Relaxed crystal structures

BaCoTe3 (P4mm), relaxed in r2SCAN:
{"group": "P4mm", "cell": {"a": 4.729, "c": 7.449}, "sites": [["Ba", "1a", 0, 0, 0], ["Co", "1b", 0.5, 0.5, 0.2327], ["Te", "1b", 0.5, 0.5, 0.888], ["Te", "2c", 0.5, 0, 0.3897]]}

BaCoTe3 (P63/mmc), relaxed in r2SCAN:
{"group": "P6_3/mmc", "cell": {"a": 7.143, "c": 6.851}, "sites": [["Ba", "2d", "1/3", "2/3", 0.75], ["Co", "2a", 0, 0, 0], ["Te", "6h", 0.1584, 0.3168, 0.25]]}

BaCoTe3 (Pnma), relaxed in r2SCAN:
{"group": "Pnma", "cell": {"a": 8.93, "b": 3.999, "c": 16.563}, "sites": [["Ba", "4c", 0.4094, 0.25, 0.8335], ["Co", "4c", 0.1597, 0.25, 0.0487], ["Te", "4c", 0.2745, 0.25, 0.1934], ["Te", "4c", 0.1733, 0.25, 0.501], ["Te", "4c", 0.0125, 0.25, 0.9168]]}

BaCoTe3 (Pbcm), relaxed in r2SCAN:
{"group": "Pbcm", "cell": {"a": 6.754, "b": 15.306, "c": 6.896}, "sites": [["Ba", "4d", 0.2102, 0.0867, 0.25], ["Co", "4c", 0.9133, 0.25, 0], ["Te", "4d", 0.1637, 0.31, 0.25], ["Te", "8e", 0.2918, 0.6078, 0.0481]]}

BaCoTe3 (P21/c), relaxed in r2SCAN:
{"group": "P2_1/a", "cell": {"a": 6.871, "b": 7.229, "c": 50.847, "beta": 90.45}, "sites": [["Co", "4e", 0.2159, 0.1247, 0.0555], ["Co", "4e", 0.2164, 0.6254, 0.0555], ["Co", "4e", 0.19, 0.1245, 0.1671], ["Co", "4e", 0.1898, 0.6237, 0.1663], ["Te", "4e", 0.8927, 0.1248, 0.0299], ["Te", "4e", 0.8933, 0.6252, 0.0298], ["Te", "4e", 0.5379, 0.125, 0.081], ["Te", "4e", 0.5382, 0.625, 0.0812], ["Te", "4e", 0.8696, 0.1276, 0.1412], ["Te", "4e", 0.8668, 0.6238, 0.1409], ["Te", "4e", 0.5161, 0.1235, 0.1923], ["Te", "4e", 0.5107, 0.6291, 0.192], ["Ba", "4e", 0.2377, 0.0015, 0.2562], ["Te", "4e", 0.2381, 0.4992, 0.2584], ["Ba", "4e", 0.2399, 0.4998, 0.3266], ["Te", "4e", 0.2398, -0.0005, 0.3258], ["Ba", "4e", 0.2438, -0.0001, 0.3956], ["Te", "4e", 0.2438, 0.4999, 0.3959], ["Ba", "4e", 0.2479, 0.5, 0.4653], ["Te", "4e", 0.2479, -0.0001, 0.4652]]}

BaCoTe3 (P21/c), relaxed in r2SCAN:
{"group": "P2_1/a", "cell": {"a": 6.798, "b": 6.706, "c": 54.739, "beta": 88.91}, "sites": [["Co", "4e", 0.8173, 0, 0.0283], ["Te", "4e", 0.9577, 0.37, 0.0404], ["Te", "4e", 0.6771, 0.6299, 0.0163], ["Co", "4e", 0.4525, -0.0015, 0.0849], ["Te", "4e", 0.5952, 0.3712, 0.0972], ["Te", "4e", 0.3123, 0.6298, 0.0729], ["Co", "4e", 0.0897, -0.002, 0.1417], ["Te", "4e", 0.2324, 0.3678, 0.1527], ["Te", "4e", 0.9513, 0.6313, 0.1297], ["Co", "4e", 0.7257, 0.0128, 0.1966], ["Te", "4e", 0.8723, 0.3635, 0.2098], ["Te", "4e", 0.5907, 0.6323, 0.1882], ["Te", "4e", 0.7848, 0.9972, 0.2704], ["Ba", "4e", 0.7837, 0.4991, 0.2727], ["Ba", "4e", 0.7749, -0.0006, 0.3364], ["Te", "4e", 0.7749, 0.4992, 0.3371], ["Te", "4e", 0.7652, -0.0003, 0.4019], ["Ba", "4e", 0.7652, 0.4998, 0.4022], ["Ba", "4e", 0.7551, -0.0001, 0.4673], ["Te", "4e", 0.7551, 0.4999, 0.4674]]}

BaCoTe3 (P21/c), relaxed in r2SCAN:
{"group": "P2_1/a", "cell": {"a": 6.834, "b": 7.608, "c": 12.695, "beta": 102.5}, "sites": [["Ba", "4e", 0.5762, -0.0171, 0.1824], ["Co", "4e", 0.2568, 0.1188, 0.5074], ["Te", "4e", 0.6399, 0.1255, 0.6104], ["Te", "4e", 0.6052, 0.6411, 0.6], ["Te", "4e", 0.1392, 0.1383, 0.0059]]}

BaCoTe3 (P21/c), relaxed in r2SCAN:
{"group": "P2_1/a", "cell": {"a": 6.894, "b": 7.179, "c": 12.739, "beta": 87.28}, "sites": [["Co", "4e", 0.2497, 0.1228, 0.0031], ["Te", "4e", 0.5652, 0.1219, 0.1039], ["Te", "4e", 0.5569, 0.6324, 0.1007], ["Ba", "4e", 0.2652, 0.0007, 0.3569], ["Te", "4e", 0.2644, 0.4989, 0.3704]]}

BaCoTe3 (P21/m), relaxed in r2SCAN:
{"group": "P2_1/m", "cell": {"a": 6.893, "b": 7.18, "c": 12.731, "beta": 87.63}, "sites": [["Co", "2a", 0, 0, 0], ["Co", "2e", 0.4993, 0.25, 0.0036], ["Te", "4f", 0.3119, -0.007, 0.1036], ["Te", "2e", 0.8187, 0.25, 0.1029], ["Te", "2e", 0.8068, 0.75, 0.0996], ["Ba", "2e", 0.508, 0.25, 0.3528], ["Ba", "2e", 0.0208, 0.75, 0.3604], ["Te", "2e", 0.5185, 0.75, 0.3752], ["Te", "2e", 0.0089, 0.25, 0.3658]]}

BaCoTe3 (P21/m), relaxed in r2SCAN:
{"group": "P2_1/m", "cell": {"a": 6.888, "b": 7.219, "c": 25.415, "beta": 90.22}, "sites": [["Ba", "2e", -0.0003, 0.25, 0.0694], ["Ba", "2e", 0.4969, 0.25, 0.9325], ["Ba", "2e", 0.5011, 0.25, 0.2125], ["Ba", "2e", 0.9873, 0.25, 0.7927], ["Co", "2e", 0.4776, 0.25, 0.3864], ["Co", "2e", 0.5215, 0.25, 0.6114], ["Co", "4f", 0.0194, 0.4996, 0.6118], ["Te", "2e", 0.0026, 0.25, 0.2072], ["Te", "2e", 0.1627, 0.25, 0.4389], ["Te", "2e", 0.2036, 0.25, 0.6618], ["Te", "2e", 0.4884, 0.25, 0.7971], ["Te", "2e", 0.4997, 0.25, 0.0721], ["Te", "2e", 0.806, 0.25, 0.3381], ["Te", "2e", 0.8402, 0.25, 0.5599], ["Te", "2e", 0.9969, 0.25, 0.9308], ["Te", "4f", 0.2981, 0.5042, 0.3364], ["Te", "4f", 0.3411, 0.5025, 0.561]]}
